Relaxed surfaces of Ta11O2 (P1)

Miller indices refer to the conventional cell with roughly a = 7.5 Å, b = 7.5 Å, c = 8.2 Å, alpha = 103.3°, beta = 96.4°, gamma = 104.4°. A slab's termination, or an adsorbate's site, needn't be the most stable one. Unless it was free, the lattice is the bulk crystal's, which may come from another functional.

A (-121) slab (16 O and 88 Ta atoms), relaxed in r2SCAN with the first 39 atoms held:
104
Lattice="10.3975 0 0 3.6731 13.3151 0 0 0 26.809" pbc="T T F"
Ta 2.279 8.157 11.226
Ta 10.659 10.216 11.189
Ta 4.158 6.116 11.348
Ta 6.191 4.047 11.456
Ta 8.302 2.021 11.64
Ta 3.674 13.308 11.7
O 9.86 12.267 11.757
Ta 7.768 9.212 11.935
Ta 5.892 11.248 12.035
Ta 11.697 5.161 12.1
Ta 9.874 7.228 12.117
Ta 3.33 3.133 12.3
Ta 5.642 1.087 12.504
Ta 3.151 10.313 12.825
Ta 11.658 12.404 12.771
Ta 7.106 6.276 12.922
Ta 5.164 8.287 12.997
Ta 9.34 4.24 13.221
O 3.132 5.184 13.201
Ta 0.929 2.161 13.312
O 5.131 3.211 13.305
Ta 3.071 0.163 13.497
Ta 8.829 11.369 13.609
Ta 2.376 7.246 13.775
Ta 10.914 9.333 13.792
O 8.865 6.311 13.964
Ta 6.978 3.222 14.25
Ta 4.961 5.282 14.213
Ta 8.856 1.182 14.372
Ta 4.165 12.428 14.479
Ta 8.373 8.373 14.724
Ta 6.277 10.401 14.664
O 4.162 7.332 14.781
Ta 2.069 4.277 14.959
Ta 5.998 0.226 15.123
Ta 4.175 2.293 15.14
Ta 10.59 6.314 15.058
Ta 11.701 11.513 15.324
Ta 3.617 9.468 15.527
Ta 4.23 9.738 7.727
Ta 6.301 7.692 7.826
Ta 8.456 5.726 7.893
Ta 10.114 3.535 7.968
O 6.021 2.982 8.053
Ta 7.817 12.976 8.229
Ta 2.16 1.624 8.275
O 1.53 3.991 8.634
Ta 3.764 7.011 8.636
Ta 10.09 11.002 8.564
Ta 5.831 4.847 8.722
Ta 12.058 8.849 8.673
Ta 9.933 0.799 8.992
Ta 7.785 2.671 8.967
Ta 6.993 10.107 8.974
Ta 9.003 8.021 9.171
Ta 5.274 12.184 9.185
Ta 11.271 5.953 9.442
Ta 5.112 1.925 9.667
Ta 3.257 4.073 9.735
Ta 12.865 11.214 9.76
Ta 10.893 13.221 10.035
O 8.815 10.115 10.098
Ta 6.708 7.06 10.349
O 10.779 8.076 10.271
Ta 4.708 9.157 10.26
Ta 8.785 5.018 10.482
Ta 10.851 2.968 10.588
Ta 8.093 12.165 10.716
Ta 2.533 0.949 10.775
O 4.123 11.217 10.978
Ta 1.33 1.334 15.905
Ta 7.849 5.391 15.86
Ta 5.938 7.466 15.861
Ta 9.846 3.361 16.018
O 7.876 0.254 16.234
Ta 7.264 12.598 16.198
Ta 9.283 10.507 16.302
O 13.511 11.63 16.373
Ta 11.396 8.53 16.468
Ta 3.101 6.477 16.599
Ta 7.097 2.254 16.794
Ta 5.235 4.397 16.95
O 3.136 1.438 16.952
Ta 9.681 0.399 17.334
Ta 4.958 11.563 17.339
Ta 2.612 3.491 17.549
Ta 6.793 9.53 17.606
Ta 10.954 5.46 17.666
Ta 8.824 7.44 17.666
Ta 10.271 12.592 17.823
Ta 4.828 1.406 18.035
O 8.857 2.38 17.951
Ta 12.339 10.638 17.978
Ta 3.81 8.655 18.248
Ta 8.215 4.545 18.36
Ta 1.887 0.606 18.542
Ta 5.962 6.753 18.513
Ta 10.673 2.854 18.723
Ta 7.729 11.967 18.792
Ta 9.729 9.906 18.854
Ta 11.66 7.829 19.026
Ta 3.306 5.656 19.067
O 5.716 8.618 19.106
O 7.737 6.228 19.235

A (-111) slab (12 O and 66 Ta atoms), relaxed in r2SCAN with the first 31 atoms held:
78
Lattice="9.1368 0 0 2.3052 10.1387 0 0 0 28.8514" pbc="T T F"
Ta 4.552 8.329 11.731
Ta 9.145 8.512 11.969
Ta 6.804 3.945 12.212
Ta 2.331 3.984 12.203
O 4.58 4.248 12.364
Ta 0.008 -0.001 12.714
O 4.565 10.131 12.698
Ta 6.816 10.106 12.703
O 2.315 5.819 13.12
O 6.799 5.794 13.131
Ta 9.126 5.789 13.098
Ta 4.561 6.127 13.282
Ta 6.828 1.477 13.494
Ta 2.278 1.757 13.727
Ta 2.252 7.677 14.027
Ta 6.885 7.668 14.016
Ta 4.595 3.155 14.325
Ta 9.074 3.164 14.346
Ta 4.572 9.088 14.788
Ta 9.133 9.083 14.823
Ta 2.297 4.765 15.167
Ta 6.822 4.808 15.169
Ta 4.514 0.502 15.637
Ta 9.141 0.503 15.626
Ta 9.127 6.154 15.854
Ta 4.567 6.387 16.03
Ta 6.814 1.971 16.25
Ta 2.27 2.154 16.488
Ta 2.234 7.725 16.731
Ta 6.898 7.764 16.722
O 9.148 8.028 16.883
Ta 4.533 5.143 7.773
O 9.142 6.541 8.16
Ta 2.113 6.513 8.46
Ta 7.01 6.494 8.466
O 6.905 2.015 8.596
O 1.926 2.05 8.612
Ta 4.844 2.151 8.654
Ta 9.021 1.943 8.846
Ta 4.569 7.819 8.973
Ta 9.1 8.299 9.28
Ta 2.402 3.857 9.369
Ta 6.815 3.919 9.508
Ta 6.781 9.542 9.937
Ta 2.316 9.489 9.98
Ta 9.153 5.3 10.218
Ta 4.579 5.364 10.372
Ta 6.853 0.969 10.544
Ta 2.222 1.057 10.451
Ta 2.239 6.877 11.127
Ta 6.896 6.893 11.125
Ta 4.541 2.404 11.268
Ta 9.134 2.561 11.441
O 6.811 3.872 17.113
Ta 4.606 3.748 17.232
Ta 9.029 3.729 17.232
O 2.252 9.591 17.634
Ta 4.514 9.573 17.583
O 7.023 9.593 17.65
Ta 9.15 9.914 17.839
Ta 2.265 5.253 17.967
Ta 6.85 5.529 18.364
Ta 4.473 1.303 18.572
Ta 9.154 1.32 18.564
Ta 9.252 6.958 18.814
Ta 4.469 7.03 18.869
Ta 2.235 2.804 19.447
Ta 6.802 2.559 19.484
Ta 6.888 8.531 19.542
Ta 2.244 8.58 19.605
Ta 4.61 4.304 19.937
Ta 8.98 4.279 19.981
Ta 4.615 9.918 20.248
Ta 2.196 5.676 20.54
Ta 9.139 10.134 20.521
Ta 9.222 1.642 21.121
Ta 4.419 1.745 21.126
O 2.26 1.546 21.328

A (21-1) slab (16 O and 88 Ta atoms), relaxed in r2SCAN with the first 40 atoms held:
104
Lattice="9.6775 0 0 -1.0515 14.7707 0 0 0 26.5978" pbc="T T F"
O 2.551 3.375 11.23
Ta 5.99 9.619 11.241
Ta 7.844 12.083 11.197
Ta 4.222 7.151 11.321
Ta 2.189 5.405 11.588
Ta 0.431 2.792 11.688
O 3.802 9.113 11.718
Ta 8.157 0.567 11.773
Ta 5.345 12.821 11.935
Ta 3.316 11.054 12.132
Ta 1.574 8.61 12.206
O 6.025 0.037 12.292
Ta -0.306 6.312 12.341
Ta 7.555 4.092 12.486
Ta 5.658 2.048 12.603
Ta 2.777 14.287 12.744
Ta 0.842 12.097 12.885
Ta 8.734 9.751 12.976
Ta 6.857 7.534 13.073
Ta 3.142 2.745 13.307
Ta 4.968 5.274 13.291
Ta 1.293 0.676 13.497
O 2.775 4.742 13.676
Ta 6.258 10.762 13.735
Ta 8.003 13.33 13.672
Ta 4.328 8.783 13.881
Ta 2.469 6.744 14.126
Ta 8.525 1.812 14.25
Ta 0.615 4.28 14.17
O 5.802 12.807 14.159
Ta 6.492 0.066 14.517
O 8.105 3.774 14.646
Ta 3.682 12.224 14.617
Ta 1.731 9.999 14.701
Ta -0.03 7.483 14.863
Ta 5.877 3.271 15.135
Ta 7.618 5.715 15.061
O -0.401 9.469 15.221
Ta 3.996 0.973 15.27
Ta 1.129 13.524 15.414
O 4.196 0.75 7.136
O 7.025 8.797 7.415
Ta 4.255 13.976 7.807
Ta 8.264 7.33 7.947
Ta 2.546 11.655 7.9
Ta 0.759 9.477 8.011
Ta 4.626 2.309 8.337
Ta 6.51 4.896 8.293
Ta 2.586 0.165 8.356
Ta -0.103 12.415 8.487
O -0.607 14.439 8.562
Ta 7.691 10.272 8.705
Ta 5.661 8.114 8.821
Ta 3.919 5.877 8.927
Ta 2.157 3.35 9.126
Ta 0.081 1.617 9.264
O 1.714 5.344 9.267
Ta 6.941 13.931 9.251
Ta 5.084 11.697 9.357
Ta 3.215 9.504 9.601
Ta 9.15 4.947 9.732
Ta 1.379 7.376 9.667
Ta 7.261 2.783 9.949
Ta 5.521 0.345 10.146
Ta 2.541 12.938 10.194
Ta 8.572 8.118 10.424
Ta 0.683 10.648 10.409
Ta 6.683 6.072 10.609
Ta 4.784 3.913 10.713
Ta 2.97 1.309 10.777
O 8.189 10.097 10.825
Ta -0.025 14.11 10.964
Ta -0.755 11.48 15.495
Ta 7.12 8.918 15.657
Ta 3.336 4.417 15.848
Ta 5.161 6.725 15.816
Ta 1.452 2.157 15.922
Ta 6.407 12.129 16.201
Ta 8.195 14.653 16.181
Ta 4.549 10.032 16.335
O 5.922 14.179 16.566
Ta 2.621 7.899 16.669
Ta 8.689 3.403 16.77
Ta 0.921 5.424 16.766
Ta 6.722 1.434 17.096
Ta 3.818 13.669 17.096
O 0.373 7.433 17.15
Ta 2.14 11.268 17.233
Ta 7.934 6.984 17.445
Ta 0.105 9.483 17.354
Ta 6.233 4.671 17.597
O 1.705 13.248 17.726
Ta 4.19 2.569 17.777
Ta 2.199 0.423 17.883
Ta -0.577 12.588 17.943
Ta 5.438 8.07 18.204
Ta 7.298 10.331 18.161
Ta 3.654 5.725 18.258
Ta 1.449 3.227 18.388
Ta 9.293 1.208 18.484
Ta 6.592 13.428 18.549
Ta 4.839 11.269 18.689
O 4.713 4.159 18.94
Ta 3.108 9.211 18.882

A (11-1) slab (12 O and 66 Ta atoms), relaxed in r2SCAN with the first 28 atoms held:
78
Lattice="9.6775 0 0 3.251 9.8761 0 0 0 28.0976" pbc="T T F"
Ta 1.077 0.665 11.83
Ta 7.555 5.647 11.888
Ta 8.157 2.07 12.252
Ta 4.968 7.015 12.306
Ta 5.658 3.73 12.606
Ta 12.146 8.666 12.668
O 2.775 6.621 12.832
O 6.025 1.717 12.906
Ta 3.142 4.604 13.072
Ta 9.647 9.59 13.153
Ta 10.292 6.326 13.441
Ta 3.829 1.354 13.492
Ta 1.293 2.685 13.867
Ta 7.618 7.96 13.866
O 8.105 5.984 14.045
Ta 8.525 3.993 14.249
Ta 5.144 9.18 14.276
Ta 9.054 0.715 14.662
Ta 5.877 5.649 14.661
Ta 6.492 2.404 15.021
Ta 3.359 6.967 15.058
O 6.853 0.36 15.282
Ta 3.996 3.494 15.472
Ta 10.56 8.157 15.483
Ta 11.159 4.878 15.808
Ta 7.985 9.815 15.892
Ta 8.631 6.311 16.21
Ta 2.18 1.416 16.268
O 4.004 0.732 7.694
Ta 6.431 4.727 7.801
Ta 4.014 6.092 8.053
Ta 7.037 1.46 8.251
O 11.325 5.958 8.339
Ta 4.551 2.65 8.372
Ta 10.968 8.011 8.392
Ta 8.44 9.257 8.724
Ta 2.154 4.009 8.884
Ta 2.56 0.687 9.103
Ta 9.185 5.592 9.105
Ta 6.654 6.901 9.416
Ta 9.739 2.364 9.453
O 0.525 0.363 9.649
Ta 4.183 8.216 9.862
Ta 7.283 3.558 9.966
Ta 8.061 0.043 10.253
Ta 4.755 4.892 10.275
Ta 11.828 6.605 10.576
Ta 5.492 1.328 10.78
O 2.564 4.566 10.938
Ta 9.342 7.739 11.015
Ta 2.982 2.48 11.108
Ta 6.822 9.104 11.373
Ta 10.095 4.2 11.477
Ta 6.051 7.682 16.634
Ta 9.3 2.781 16.697
Ta 3.566 9.355 17.029
O 7.069 2.42 17.148
Ta 6.781 4.48 17.073
O 3.883 7.325 17.201
Ta 7.479 0.411 17.472
Ta 4.265 5.318 17.481
Ta 11.411 6.986 17.819
Ta 4.873 2.052 17.892
Ta 8.854 8.367 18.207
Ta 2.275 3.664 18.254
O 2.662 1.664 18.539
Ta 6.28 9.533 18.586
Ta 9.504 4.956 18.725
Ta 10.123 1.42 18.955
Ta 7.093 6.363 19.104
Ta 7.589 2.797 19.284
Ta 4.447 7.485 19.368
Ta 5.215 4.252 19.763
Ta 11.686 9.043 19.783
Ta 6.102 0.591 19.931
Ta 2.348 5.786 20.078
Ta 9.741 7.199 20.392
O 5.507 6.126 20.512
